Relaxed surfaces of NaRh3O6 (Pmm2)

Miller indices refer to the conventional cell with roughly a = 9.2 Å, b = 10.8 Å, c = 5.3 Å. A slab's termination, or an adsorbate's site, needn't be the most stable one. Unless it was free, the lattice is the bulk crystal's, which may come from another functional.

A (010) slab (8 Na, 48 O and 24 Rh atoms), relaxed in r2SCAN:
80
Lattice="9.1564 0 0 0 10.5674 0 0 0 25.6887" pbc="T T F"
Na 4.578 6.158 7.596
O 0 1.794 9.08
O 4.578 4.433 9.14
O 3.07 7.02 9.142
O 6.086 7.02 9.142
O 0 7.072 9.123
O 3.053 1.744 9.205
O 6.103 1.744 9.205
O 1.557 4.412 9.178
O 7.599 4.412 9.178
O 1.548 9.693 9.164
O 4.578 9.678 9.197
O 7.608 9.693 9.164
Rh 0 0.035 10.014
Rh 0 5.307 10.032
Rh 1.512 2.637 10.071
Rh 4.578 2.646 10.092
Rh 7.645 2.637 10.071
Rh 1.521 7.932 10.068
Rh 4.578 7.923 10.141
Rh 7.635 7.932 10.068
Rh 3.055 10.555 10.118
Rh 6.101 10.555 10.118
Rh 3.051 5.276 10.155
Rh 6.105 5.276 10.155
O 0 3.558 11.045
O 0 8.845 11.013
O 1.506 0.877 11.103
O 4.578 0.918 11.136
O 7.651 0.877 11.103
O 3.037 3.489 11.084
O 6.119 3.489 11.084
O 1.502 6.173 11.108
O 7.654 6.173 11.108
O 3.034 8.783 11.094
O 6.123 8.783 11.094
O 4.578 6.179 11.165
Na 2.922 1.82 12.836
Na 6.235 1.82 12.836
Na 0 10.404 12.836
Na 0 5.12 12.853
Na 2.921 7.104 12.853
Na 6.235 7.104 12.853
O 4.578 0.895 14.524
O 1.502 0.889 14.581
O 7.654 0.889 14.581
O 3.034 3.499 14.595
O 6.123 3.499 14.595
O 1.506 6.16 14.586
O 4.578 6.201 14.554
O 7.651 6.16 14.586
O 0 8.842 14.644
O 3.037 8.772 14.605
O 6.119 8.772 14.605
O 0 3.561 14.676
Rh 4.578 2.64 15.548
Rh 3.051 10.56 15.534
Rh 6.105 10.56 15.534
Rh 1.521 2.648 15.622
Rh 7.635 2.648 15.622
Rh 3.055 5.271 15.571
Rh 6.101 5.271 15.571
Rh 1.512 7.921 15.618
Rh 4.578 7.93 15.597
Rh 7.645 7.921 15.618
Rh 0 0.023 15.658
Rh 0 5.318 15.675
O 3.07 1.736 16.547
O 6.086 1.736 16.547
O 1.548 4.409 16.525
O 4.578 4.394 16.492
O 7.608 4.409 16.525
O 3.053 7.027 16.484
O 6.103 7.027 16.484
O 1.557 9.696 16.511
O 4.578 9.717 16.55
O 7.599 9.696 16.511
O 0 1.788 16.566
O 0 7.077 16.609
Na 4.578 0.875 18.094

A (010) slab (4 Na, 24 O and 12 Rh atoms, net moment 2.9 μB), relaxed in r2SCAN with the first 15 atoms held:
40
Lattice="5.2837 0 0 0 9.1564 0 0 0 23.9444" pbc="T T F"
Rh 5.264 0 10.011
Rh 2.633 1.534 10.058
Rh 2.647 4.578 10.136
Rh 2.633 7.622 10.058
Rh 0.007 3.052 10.15
Rh 0.007 6.104 10.15
O 1.732 0 11.022
O 4.391 1.491 11.098
O 1.787 3.036 11.103
O 1.787 6.12 11.103
O 4.391 7.666 11.098
O 4.385 4.578 11.163
Na 0.175 0 12.844
Na 3.461 2.908 12.844
Na 3.461 6.249 12.844
Na 4.439 4.578 7.671
O 3.486 0 9.117
O 3.548 3.075 9.125
O 3.548 6.081 9.125
O 0.867 1.565 9.153
O 0.876 4.578 9.152
O 0.867 7.591 9.153
O 4.384 4.578 14.548
O 1.728 0 14.64
O 4.408 1.504 14.589
O 1.793 3.04 14.596
O 1.793 6.117 14.596
O 4.408 7.652 14.589
Rh 2.642 1.517 15.618
Rh 0.015 3.056 15.572
Rh 2.646 4.578 15.592
Rh 0.015 6.1 15.572
Rh 2.642 7.639 15.618
Rh 5.271 0 15.668
O 0.88 1.55 16.524
O 3.544 3.052 16.48
O 0.877 4.578 16.496
O 3.544 6.105 16.48
O 0.88 7.607 16.524
O 3.504 0 16.563

A (011) slab (12 Na, 72 O and 36 Rh atoms, net moment 0.9 μB), relaxed in r2SCAN with the first 46 atoms held:
120
Lattice="9.1564 0 0 0 12.085 0 0 0 29.109" pbc="T T F"
O 3.036 3.362 12.176
O 6.12 3.362 12.176
O 0 3.459 12.162
O 1.563 5.505 12.195
O 4.578 5.486 12.186
O 7.593 5.505 12.195
Na 2.908 1.064 12.92
Na 6.249 1.064 12.92
O 1.491 11.172 12.993
O 4.578 11.233 13.016
O 7.666 11.172 12.993
Rh 0 9.813 13.303
Rh 1.534 3.932 13.393
Rh 4.578 3.856 13.372
Rh 7.622 3.932 13.393
Rh 3.052 9.926 13.388
Rh 6.104 9.926 13.388
O 1.563 8.666 13.732
O 4.578 8.685 13.741
O 7.593 8.666 13.732
O 1.491 2.228 14.52
O 4.578 2.172 14.486
O 7.666 2.228 14.52
O 3.079 4.339 14.614
O 6.077 4.339 14.614
O 0 4.372 14.556
Na 0 0.191 14.717
O 0 9.956 15.32
O 3.036 10.005 15.405
O 6.12 10.005 15.405
Rh 3.052 2.687 15.744
Rh 6.104 2.687 15.744
Rh 1.534 8.695 15.709
Rh 7.622 8.695 15.709
Rh 0 2.824 15.781
Rh 4.578 8.759 15.756
O 0 7.509 16.081
O 3.079 7.484 16.143
O 6.077 7.484 16.143
Na 4.578 5.524 16.176
O 0 1.149 16.914
O 3.036 1.052 16.928
O 6.12 1.052 16.928
O 1.563 3.195 16.947
O 4.578 3.176 16.937
O 7.593 3.195 16.947
O 3.034 5.611 7.492
O 6.122 5.611 7.492
O 0 5.788 7.487
Na 2.903 3.255 8.236
Na 6.253 3.255 8.236
O 1.514 1.388 8.307
O 4.578 1.441 8.292
O 7.642 1.388 8.307
Rh 0 0.173 8.602
Rh 4.578 6.019 8.574
Rh 1.517 6.094 8.589
Rh 7.639 6.094 8.589
Rh 3.053 0.262 8.699
Rh 6.103 0.262 8.699
O 1.556 11.034 8.929
O 7.6 11.034 8.929
O 4.578 11.087 8.961
O 4.578 4.44 9.724
O 1.495 4.517 9.763
O 7.662 4.517 9.763
O 3.085 6.632 9.792
O 6.072 6.632 9.792
O 0 6.7 9.758
Na 0 2.522 10.022
O 0 0.216 10.553
O 3.033 0.257 10.643
O 6.123 0.257 10.643
Rh 3.051 5.002 10.995
Rh 6.105 5.002 10.995
Rh 0 5.131 11.03
Rh 1.522 11.022 10.952
Rh 7.634 11.022 10.952
Rh 4.578 11.071 10.99
O 0 9.821 11.315
Na 4.578 7.829 11.393
O 3.072 9.823 11.383
O 6.084 9.823 11.383
O 1.499 8.861 17.745
O 7.657 8.861 17.745
Na 2.951 10.848 17.687
Na 6.205 10.848 17.687
O 4.578 8.919 17.768
Rh 4.578 1.547 18.118
Rh 1.521 1.6 18.137
Rh 7.636 1.6 18.137
Rh 0 7.525 18.077
Rh 3.046 7.629 18.15
Rh 6.11 7.629 18.15
O 1.561 6.332 18.49
O 7.596 6.332 18.49
O 4.578 6.378 18.512
Na 0 10.114 19.147
O 0 2.129 19.322
O 1.496 11.982 19.316
O 4.578 11.954 19.282
O 7.66 11.982 19.316
O 3.077 2.072 19.355
O 6.08 2.072 19.355
O 0 7.678 20.1
O 3.031 7.688 20.161
O 6.125 7.688 20.161
Rh 1.527 6.371 20.444
Rh 7.63 6.371 20.444
Rh 3.049 0.512 20.532
Rh 6.108 0.512 20.532
Rh 4.578 6.437 20.467
Rh 0 0.623 20.575
Na 4.578 3.408 20.79
O 0 5.339 20.903
O 3.075 5.321 20.909
O 6.081 5.321 20.909
O 1.533 0.881 21.638
O 4.578 0.928 21.602
O 7.624 0.881 21.638

A (301) slab (16 Na, 96 O and 48 Rh atoms), relaxed in r2SCAN with the first 71 atoms held:
160
Lattice="10.8687 0 0 0 18.3056 0 0 0 26.3483" pbc="T T F"
O 1.757 13.695 10.941
O 9.111 13.695 10.941
Na 5.434 4.446 11.01
O 1.748 10.686 10.954
O 9.12 10.686 10.954
Rh 2.648 3.042 11.785
Rh 8.22 3.042 11.785
Rh 2.74 6.104 11.8
Rh 8.129 6.104 11.8
Rh 2.726 9.152 11.799
Rh 8.142 9.152 11.799
Rh 2.74 12.205 11.8
Rh 8.129 12.205 11.8
Rh 2.648 15.238 11.799
Rh 8.22 15.238 11.799
Rh 2.601 18.284 11.787
Rh 8.268 18.284 11.787
Na 5.434 0.147 11.884
O 3.688 16.782 12.641
O 7.181 16.782 12.641
O 3.612 1.495 12.663
O 7.257 1.495 12.663
O 3.688 4.543 12.702
O 7.181 4.543 12.702
O 3.693 7.637 12.704
O 7.176 7.637 12.704
Na 0 10.705 12.696
O 3.753 10.658 12.669
O 7.116 10.658 12.669
O 3.693 13.754 12.677
O 7.176 13.754 12.677
Na 5.434 15.268 13.403
O 1.744 3.014 13.54
O 9.124 3.014 13.54
O 1.757 6.104 13.52
O 9.111 6.104 13.52
O 1.748 9.187 13.55
O 9.12 9.187 13.55
O 1.778 12.187 13.552
O 9.09 12.187 13.552
O 1.748 15.262 13.597
O 9.12 15.262 13.597
O 1.757 18.27 13.584
O 9.111 18.27 13.584
Na 5.434 9.022 13.653
Rh 2.648 1.508 14.442
Rh 8.22 1.508 14.442
Rh 2.601 4.554 14.43
Rh 8.268 4.554 14.43
Rh 2.648 7.618 14.428
Rh 8.22 7.618 14.428
Rh 2.74 10.679 14.443
Rh 8.129 10.679 14.443
Rh 2.726 13.728 14.442
Rh 8.142 13.728 14.442
Rh 2.74 16.78 14.443
Rh 8.129 16.78 14.443
Na 5.434 4.722 14.527
O 3.693 0.024 15.32
O 7.176 0.024 15.32
O 3.688 3.052 15.284
O 7.181 3.052 15.284
O 3.612 6.07 15.306
O 7.257 6.07 15.306
O 3.688 9.119 15.345
O 7.181 9.119 15.345
O 3.693 12.212 15.347
O 7.176 12.212 15.347
O 3.753 15.233 15.311
O 7.116 15.233 15.311
Na 0 15.28 15.339
Na 0 1.515 7.898
O 1.826 0.02 8.344
O 9.043 0.02 8.344
O 1.847 3.01 8.323
O 9.021 3.01 8.323
O 1.86 6.106 8.341
O 9.008 6.106 8.341
O 1.891 9.139 8.312
O 8.977 9.139 8.311
O 1.821 12.186 8.296
O 9.048 12.186 8.296
O 1.826 15.253 8.305
O 9.043 15.253 8.305
Rh 2.54 13.721 9.143
Rh 8.329 13.721 9.143
Rh 2.659 1.513 9.223
Rh 8.209 1.513 9.223
Rh 2.631 4.564 9.171
Rh 8.238 4.564 9.171
Rh 2.684 7.628 9.165
Rh 8.184 7.628 9.165
Rh 2.565 10.673 9.157
Rh 8.303 10.673 9.157
Rh 2.582 16.768 9.184
Rh 8.287 16.768 9.184
O 3.696 3.067 10.039
O 7.173 3.067 10.039
O 3.701 6.062 10.012
O 7.167 6.062 10.013
O 3.691 9.189 10.008
O 7.178 9.189 10.008
O 3.707 12.209 9.989
O 7.162 12.209 9.989
O 3.619 15.22 10.01
O 7.249 15.22 10.009
Na 0 6.15 10.093
O 3.653 18.272 10.06
O 7.216 18.272 10.06
Na 5.434 13.82 10.466
Na 5.434 10.581 10.691
O 1.672 1.531 10.899
O 9.196 1.531 10.899
O 1.716 4.614 10.901
O 9.153 4.614 10.901
O 1.755 7.606 10.892
O 9.114 7.606 10.891
O 1.667 16.746 10.906
O 9.202 16.746 10.906
Na 5.434 1.541 15.978
O 1.755 7.606 16.246
O 9.113 7.606 16.245
O 1.78 10.667 16.208
O 9.088 10.667 16.208
O 1.78 13.765 16.237
O 9.088 13.765 16.237
O 1.783 16.739 16.239
O 9.085 16.739 16.239
O 1.812 1.532 16.279
O 9.057 1.532 16.279
O 1.789 4.542 16.286
O 9.08 4.542 16.286
Na 5.435 13.552 16.388
Rh 2.753 9.134 17.05
Rh 8.116 9.134 17.05
Rh 2.861 3.042 17.07
Rh 8.008 3.042 17.07
Rh 2.781 6.093 17.063
Rh 8.088 6.093 17.063
Rh 2.76 12.187 17.075
Rh 8.108 12.187 17.075
Rh 2.867 15.252 17.078
Rh 8.002 15.252 17.078
Rh 2.814 18.295 17.057
Rh 8.054 18.295 17.056
O 3.777 1.483 17.853
O 7.092 1.483 17.853
O 3.656 4.593 17.917
O 7.213 4.593 17.918
O 3.672 7.616 17.924
O 7.196 7.616 17.924
O 3.557 10.65 17.931
O 7.312 10.65 17.932
O 3.603 13.703 17.928
O 7.266 13.703 17.928
O 3.656 16.798 17.938
O 7.213 16.798 17.938
Na 5.435 9.34 18.199
Na 5.435 5.975 18.401
Na 5.435 18.162 18.656

A (211) slab (16 Na, 96 O and 48 Rh atoms, net moment 2.2 μB), relaxed in r2SCAN with the first 77 atoms held:
160
Lattice="12.085 0 0 -4.6202 13.1971 0 0 0 29.6223" pbc="T T F"
O 2.228 7.493 11.734
O 7.509 9.651 11.743
O 6.649 0.956 11.805
Na 7.834 3.121 11.809
O -3.223 11.884 11.824
Rh 9.926 5.594 12.073
Rh 1.622 12.202 12.071
O 5.486 3.669 12.338
O 1.149 10.251 12.321
O 6.356 12.466 12.285
O 0.23 1.496 12.385
Rh 4.997 1.751 12.608
Rh 8.695 8.319 12.59
O 9.794 2.057 12.866
O -0.852 4.268 12.914
O 4.339 6.458 12.943
O -0.082 12.983 12.884
Rh 7.502 11.073 13.113
Rh 3.856 4.524 13.161
O 3.362 2.593 13.441
O 8.685 4.789 13.417
O -2.08 7.058 13.461
O 3.195 9.19 13.47
Rh 11.006 0.673 13.678
Rh 2.687 7.29 13.708
O 2.172 5.326 13.934
Na 1.064 3.039 14.05
O 7.484 7.559 14.004
O -3.223 9.815 13.972
O 2.062 11.975 13.982
Na -2.12 12.091 14.094
Rh 9.926 3.477 14.271
Rh 1.622 10.073 14.28
O 5.505 1.585 14.516
O 1.052 8.154 14.518
O 6.356 10.297 14.536
O 7.646 12.525 14.513
Rh 8.759 6.24 14.815
Rh 0.514 12.857 14.832
Na -1.246 8.779 14.941
O -0.082 10.915 15.031
O 5.199 13.073 15.04
O 11.172 2.109 15.121
O 4.339 4.378 15.102
Na 5.524 6.543 15.106
Rh 3.932 2.427 15.368
Rh 7.616 9.016 15.37
O 3.459 0.476 15.618
O 8.666 2.691 15.582
O 3.176 7.092 15.635
O 10.005 4.918 15.682
Rh 2.687 5.173 15.905
Rh 6.385 11.741 15.887
O 2.228 3.209 16.181
O 7.484 5.479 16.163
O 8.923 7.69 16.211
O 2.029 9.88 16.24
Rh 9.813 1.298 16.41
Rh 1.546 7.946 16.458
O 1.052 6.015 16.738
O 6.375 8.211 16.714
O 7.695 10.48 16.758
O 0.885 12.612 16.767
Rh 8.695 4.095 16.975
Rh 0.377 10.712 17.005
O -0.138 8.748 17.231
O 11.172 0.04 17.269
O 4.372 2.2 17.279
Na -1.246 6.461 17.347
O 5.174 10.981 17.301
Na 0.191 2.316 17.391
Rh 3.932 0.298 17.577
Rh 7.616 6.899 17.568
O 8.666 0.522 17.833
O 9.956 2.75 17.81
O 3.195 5.007 17.813
O -1.258 11.576 17.814
O 0.176 0.781 7.459
O -1.189 3.418 8.031
Rh -3.397 12.63 8.31
O 9.697 6.191 8.498
Na 8.981 2.106 8.804
Rh 0.067 2.168 8.773
O 7.623 0.204 8.981
O 8.564 8.951 9.076
O -2.169 11.408 9.177
Rh -1.226 4.877 9.268
Rh 2.588 11.524 9.396
O 1.437 0.856 9.611
O 7.448 11.813 9.553
O 6.638 2.987 9.678
Rh -2.498 7.567 9.784
O 2.062 9.696 9.763
Rh 6.201 1.12 9.911
O 10.949 1.385 10.106
O 0.205 3.689 10.12
O 1.007 12.373 10.122
O 5.413 5.747 10.166
Rh -3.391 10.425 10.326
Rh 5.068 3.892 10.44
O 4.5 1.931 10.632
O -0.957 6.43 10.596
O 9.76 4.102 10.692
Na -1.302 12.987 10.748
O 4.409 8.523 10.86
Rh 0.124 0.044 10.979
Rh 4.031 6.685 11.026
Na 0.121 8.629 11.016
O 3.384 4.749 11.171
O -2.152 9.069 11.155
O 3.267 11.398 11.202
O 8.577 6.82 11.279
Rh 11.079 2.823 11.522
Rh 2.855 9.415 11.487
Na 1.082 5.331 11.607
Rh 2.826 3.085 18.125
Rh 6.443 9.654 18.094
Na -3.519 12.207 18.082
O 2.223 1.15 18.346
Na 3.202 9.997 18.292
O 7.494 3.313 18.401
O 8.87 5.536 18.402
O 2.009 7.788 18.398
Rh 1.617 5.835 18.672
Rh 5.288 12.46 18.713
O 1.126 3.882 18.918
O 6.39 6.086 18.94
O 0.811 10.49 18.941
O 7.71 8.348 18.991
Rh 8.802 2.015 19.181
Rh 0.368 8.579 19.2
O 4.283 0.082 19.549
O -0.072 6.623 19.486
O 5.177 8.846 19.479
O 6.607 11.101 19.543
Rh 7.668 4.771 19.73
Rh -0.809 11.37 19.82
O 10.106 0.766 19.9
O 4.11 11.484 19.888
O 3.172 2.814 20.109
O -1.308 9.39 20.125
Rh 2.589 0.886 20.247
Rh 6.516 7.527 20.31
O -2.518 12.163 20.279
O 8.883 3.436 20.527
Na 8.516 10.016 20.528
O 2.088 5.593 20.628
Rh 1.526 3.675 20.813
Rh 5.333 10.275 20.773
O 1.124 1.804 21.097
O 7.655 6.169 21.068
O 0.965 8.382 21.12
Na 10.976 2.385 21.212
Rh 0.434 6.436 21.361
O -0.028 4.547 21.634
O 6.508 8.968 21.607
O -0.235 11.068 21.622
Na 9.781 5.532 21.66
Rh -0.565 9.229 21.93
O -0.976 7.347 22.313

A (001) slab (8 Na, 48 O and 24 Rh atoms), relaxed in r2SCAN with the first 28 atoms held:
80
Lattice="9.1564 0 0 0 10.8687 0 0 0 24.5228" pbc="T T F"
Na 4.578 0 10.117
Rh 0 2.601 10.942
Rh 0 8.268 10.942
Rh 3.052 2.74 10.969
Rh 6.104 2.74 10.969
Rh 3.052 8.129 10.969
Rh 6.104 8.129 10.969
Na 0 5.434 11.137
O 1.563 1.757 11.829
O 4.578 1.778 11.829
O 7.593 1.757 11.829
O 1.563 9.111 11.829
O 4.578 9.09 11.829
O 7.593 9.111 11.829
O 0 3.612 12.694
O 3.036 3.693 12.749
O 6.12 3.693 12.749
O 3.036 7.176 12.749
O 6.12 7.176 12.749
O 0 7.257 12.694
Rh 1.534 2.648 13.594
Rh 7.622 2.648 13.594
Rh 4.578 2.726 13.608
Rh 4.578 8.142 13.608
Rh 1.534 8.22 13.594
Rh 7.622 8.22 13.594
Na 2.908 5.434 14.422
Na 6.249 5.434 14.422
O 0 3.447 7.44
O 0 7.422 7.44
O 3.034 3.568 7.491
O 6.122 3.568 7.491
O 3.034 7.301 7.491
O 6.122 7.301 7.491
Rh 1.515 2.73 8.324
Rh 7.641 2.73 8.324
Rh 4.578 2.801 8.335
Rh 1.515 8.139 8.324
Rh 4.578 8.068 8.335
Rh 7.641 8.139 8.324
Na 2.887 5.434 9.04
Na 6.269 5.434 9.04
O 0 1.699 9.154
O 3.085 1.75 9.203
O 6.072 1.75 9.203
O 3.085 9.119 9.203
O 6.072 9.119 9.203
O 0 9.17 9.154
O 1.495 3.696 10.046
O 7.661 3.696 10.046
O 4.578 3.78 10.035
O 4.578 7.089 10.035
O 1.495 7.173 10.046
O 7.661 7.173 10.046
O 0 1.688 14.469
O 3.084 1.728 14.516
O 6.072 1.728 14.516
O 3.084 9.141 14.516
O 6.072 9.141 14.516
O 0 9.18 14.469
Na 0 5.434 14.725
O 1.507 3.737 15.339
O 7.65 3.737 15.339
O 1.507 7.132 15.339
O 7.65 7.132 15.339
Na 4.578 0 15.367
O 4.578 3.773 15.356
O 4.578 7.096 15.356
Rh 0 2.602 16.206
Rh 3.046 2.683 16.23
Rh 6.111 2.683 16.23
Rh 3.046 8.186 16.23
Rh 6.111 8.186 16.23
Rh 0 8.266 16.206
O 1.524 1.918 17.081
O 4.578 1.905 17.063
O 7.632 1.918 17.081
O 1.524 8.951 17.081
O 4.578 8.963 17.063
O 7.632 8.951 17.081

A (021) slab (12 Na, 72 O and 36 Rh atoms, net moment 1.5 μB), relaxed in r2SCAN with the first 45 atoms held:
120
Lattice="9.1564 0 0 0 15.1591 0 0 0 27.5707" pbc="T T F"
Na 2.908 1.484 11.88
Na 6.249 1.484 11.88
O 3.036 3.899 11.894
O 6.12 3.899 11.894
O 0 3.996 11.911
O 1.563 5.928 12.584
O 4.578 5.913 12.569
O 7.593 5.928 12.584
Na 4.578 8.381 12.582
O 0 10.296 13.114
Rh 1.534 11.539 13.133
Rh 7.622 11.539 13.133
Rh 4.578 3.993 13.184
Rh 1.534 4.058 13.229
Rh 7.622 4.058 13.229
O 3.079 10.253 13.165
O 6.077 10.253 13.165
Rh 4.578 11.585 13.197
O 0 12.858 13.158
Na 0 0.091 13.313
O 3.036 12.878 13.255
O 6.12 12.878 13.255
O 4.578 2.045 13.715
O 1.491 2.087 13.765
O 7.666 2.087 13.765
O 0 4.112 14.471
O 3.079 4.063 14.515
O 6.077 4.063 14.515
O 1.563 8.448 15.034
O 7.593 8.448 15.034
O 4.578 8.463 15.049
Rh 0 9.671 14.987
Rh 3.052 2.14 15.07
Rh 6.104 2.14 15.07
Rh 0 2.258 15.148
Rh 3.052 9.752 15.102
Rh 6.104 9.752 15.102
O 1.491 11.059 15.118
O 7.666 11.059 15.118
O 4.578 11.11 15.159
O 3.036 0.216 15.682
O 6.12 0.216 15.682
O 0 0.312 15.7
Na 2.908 12.96 15.668
Na 6.249 12.96 15.668
O 1.555 0.743 7.429
O 7.601 0.743 7.429
O 4.578 0.783 7.469
Rh 0 2.005 7.501
Rh 3.053 2.06 7.618
Rh 6.103 2.06 7.618
O 1.514 3.252 7.602
O 4.578 3.309 7.6
O 7.642 3.252 7.602
Na 2.903 5.043 8.126
Na 6.253 5.043 8.126
O 3.036 7.536 8.155
O 6.121 7.536 8.155
O 0 7.692 8.209
Na 4.578 12.264 8.914
Rh 1.521 0.096 9.345
Rh 7.635 0.096 9.345
Rh 4.578 7.555 9.312
O 0 13.992 9.307
Rh 4.578 0.132 9.392
O 0 1.433 9.369
Rh 1.515 7.63 9.353
Rh 7.641 7.63 9.353
O 3.067 13.964 9.362
O 6.089 13.964 9.362
O 3.036 1.444 9.463
O 6.121 1.444 9.463
Na 0 3.784 9.587
O 4.578 5.692 9.906
O 1.496 5.76 9.964
O 7.661 5.76 9.964
O 0 7.829 10.655
O 3.086 7.757 10.664
O 6.07 7.757 10.664
O 1.559 12.128 11.232
O 4.578 12.134 11.24
O 7.597 12.128 11.232
Rh 0 13.372 11.202
Rh 3.051 5.827 11.287
Rh 6.105 5.827 11.287
Rh 3.045 13.443 11.32
Rh 6.112 13.443 11.32
O 1.497 14.754 11.329
O 7.66 14.754 11.329
Rh 0 5.938 11.361
O 4.578 14.793 11.354
Na 4.578 4.803 16.331
O 1.563 2.222 16.374
O 4.578 2.243 16.361
O 7.593 2.222 16.374
Rh 1.528 7.837 16.89
Rh 7.628 7.837 16.89
Rh 4.578 7.878 16.918
Na 0 11.75 16.872
Rh 1.522 0.332 16.996
Rh 4.578 0.311 16.977
Rh 7.634 0.332 16.996
O 0 6.717 16.991
O 3.074 6.689 16.987
O 6.082 6.689 16.987
O 0 9.188 16.966
O 3.038 9.168 17.032
O 6.118 9.168 17.032
O 4.578 13.512 17.533
O 1.497 13.514 17.575
O 7.66 13.514 17.575
O 0 0.445 18.29
O 3.059 0.375 18.274
O 6.098 0.375 18.274
Rh 3.055 13.696 18.933
Rh 6.101 13.696 18.933
Rh 0 13.781 19.003
O 4.578 13.627 20.046
O 1.535 13.67 20.085
O 7.621 13.67 20.085

A (011) slab (12 Na, 72 O and 36 Rh atoms, net moment 3.8 μB), relaxed in r2SCAN with the first 47 atoms held:
120
Lattice="9.1564 0 0 0 12.085 0 0 0 29.2033" pbc="T T F"
O 1.491 2.228 12.196
O 4.578 2.172 12.162
O 7.666 2.228 12.196
O 0 4.372 12.231
O 3.079 4.339 12.289
O 6.077 4.339 12.289
Na 0 0.191 12.393
O 0 9.956 12.996
O 3.036 10.005 13.081
O 6.12 10.005 13.081
Rh 3.052 2.687 13.419
Rh 6.104 2.687 13.419
Rh 1.534 8.695 13.385
Rh 7.622 8.695 13.385
Rh 4.578 8.759 13.431
Rh 0 2.824 13.456
O 0 7.509 13.757
O 3.079 7.484 13.818
O 6.077 7.484 13.818
Na 4.578 5.524 13.852
O 0 1.149 14.59
O 3.036 1.052 14.603
O 6.12 1.052 14.603
O 1.563 3.195 14.623
O 4.578 3.176 14.613
O 7.593 3.195 14.623
Na 2.908 10.839 15.347
Na 6.249 10.839 15.347
O 1.491 8.862 15.421
O 4.578 8.923 15.444
O 7.666 8.862 15.421
Rh 0 7.502 15.731
Rh 4.578 1.546 15.799
Rh 1.534 1.622 15.821
Rh 7.622 1.622 15.821
Rh 3.052 7.616 15.815
Rh 6.104 7.616 15.815
O 1.563 6.356 16.159
O 4.578 6.375 16.168
O 7.593 6.356 16.159
O 4.578 11.947 16.914
O 1.491 12.003 16.948
O 7.666 12.003 16.948
O 3.079 2.029 17.041
O 6.077 2.029 17.041
O 0 2.062 16.983
Na 0 9.965 17.145
O 1.491 4.38 7.505
O 4.578 4.421 7.46
O 7.665 4.38 7.505
Na 0 2.257 7.648
O 0 0.066 8.195
O 3.032 0.106 8.303
O 6.124 0.106 8.303
Rh 3.044 4.753 8.548
Rh 6.113 4.753 8.548
Rh 0 4.908 8.617
Rh 1.524 11.057 8.678
Rh 4.578 11.112 8.704
Rh 7.633 11.057 8.678
O 0 9.774 8.946
O 3.081 9.779 9.029
O 6.075 9.779 9.029
Na 4.578 7.736 9.418
O 4.578 5.446 9.707
O 0 3.381 9.826
O 1.573 5.455 9.754
O 7.583 5.455 9.754
O 3.039 3.308 9.865
O 6.117 3.308 9.865
O 1.494 11.18 10.637
O 7.662 11.18 10.637
Na 2.936 1.052 10.655
Na 6.221 1.052 10.655
O 4.578 11.255 10.663
Rh 4.578 3.872 11.049
Rh 0 9.813 10.976
Rh 1.526 3.918 11.062
Rh 7.63 3.918 11.062
Rh 3.046 9.921 11.056
Rh 6.111 9.921 11.056
O 1.56 8.661 11.399
O 4.578 8.702 11.428
O 7.597 8.661 11.399
O 0 7.665 17.743
O 3.034 7.707 17.808
O 6.123 7.707 17.808
Rh 3.047 0.38 18.176
Rh 6.109 0.38 18.176
Rh 0 0.506 18.203
Rh 1.521 6.431 18.164
Rh 7.635 6.431 18.164
Rh 4.578 6.495 18.201
Na 4.578 3.275 18.535
O 0 5.2 18.599
O 3.085 5.218 18.627
O 6.072 5.218 18.627
O 4.578 0.924 19.343
O 1.565 0.981 19.364
O 7.591 0.981 19.364
O 3.043 10.892 19.509
O 6.114 10.892 19.509
O 0 10.969 19.45
Na 2.772 8.653 19.844
Na 6.384 8.653 19.844
O 1.529 6.717 20.18
O 7.628 6.717 20.18
O 4.578 6.789 20.219
Rh 0 5.401 20.554
Rh 3.045 5.409 20.584
Rh 6.111 5.409 20.584
Rh 1.52 11.621 20.681
Rh 4.578 11.586 20.704
Rh 7.636 11.621 20.681
O 1.524 4.401 21.079
O 4.578 4.378 21.058
O 7.633 4.401 21.079
O 0 11.982 21.746
O 3.048 11.922 21.766
O 6.108 11.922 21.766
